Tetragonal Rb2FeH4 from first principles

This crystal was derived from Cs2NiH4 (I4/mmm; itself a constructed crystal) by replacing Ni by Fe, then replacing Cs by Rb.

Structure relaxed by r2SCAN in the program VASP. Also run on that structure: PBEsol+SOC (VASP). Relaxed separately: PBEsol (ABINIT).

Computing times, on virtual CPUs of a shared Intel Xeon server
Method | k-points | One run
r2SCAN (VASP) | 9×9×9 | not given
r2SCAN (GPAW) | 9×9×9 | 2 min on 8 CPUs
PBEsol (ABINIT) | 9×9×9 | not given
PBEsol+SOC (VASP) | 9×9×9 | not given
r2SCAN+rVV10 (VASP) | 9×9×9 | not given
HSE12s (VASP) | 5×5×5 | not given
One run is the wall time to compute the 7-atom cell from scratch, at fixed geometry with those k-points, plus any analysis of its bands, orbitals and charges, which differs between methods.

The density of states is a broadened average over interpolated bands, and can be 20% or more from the value at the Fermi level itself. The spins were started parallel, and another order may lie lower.

Method | Formation energy (eV/atom) | Spin moment per atom (μB) | Volume per atom (Å³) | Density of states within 0.4 eV of E_F (states/eV per atom)
r2SCAN | 0.042 | 0.29 | 20.99 | 0.50
PBEsol | n/a | 0.29 | 20.31 | 0.76
PBEsol+SOC | n/a | 0.29 | n/a | 0.77

It has no band gap in r2SCAN, and the states at the Fermi level are mainly Fe d. In GPAW, r2SCAN gives a formation energy of −0.067 eV/atom. Local-orbital LDA in the program SIESTA disagrees on the formation energy, giving −0.088 eV/atom. OFR2 in the program VASP has no result, as it failed a test of convergence. The hybrid HSE06 in the program VASP has no result, as it failed a test of convergence.

At 0 K, the machine-learned potential MACE-MPA-0 finds no imaginary vibration in a supercell of 56 atoms. In r2SCAN it is unstable against its elements.

data_Rb2FeH4
_symmetry_space_group_name_H-M 'I4/mmm'
_symmetry_Int_Tables_number 139
_cell_length_a 6.208
_cell_length_b 6.208
_cell_length_c 7.627
_cell_angle_alpha 90
_cell_angle_beta 90
_cell_angle_gamma 90
loop_
_atom_site_label
_atom_site_fract_x
_atom_site_fract_y
_atom_site_fract_z
H1 0.1853 0.1853 0
Fe1 0 0 0
Rb1 0 0.5 0.25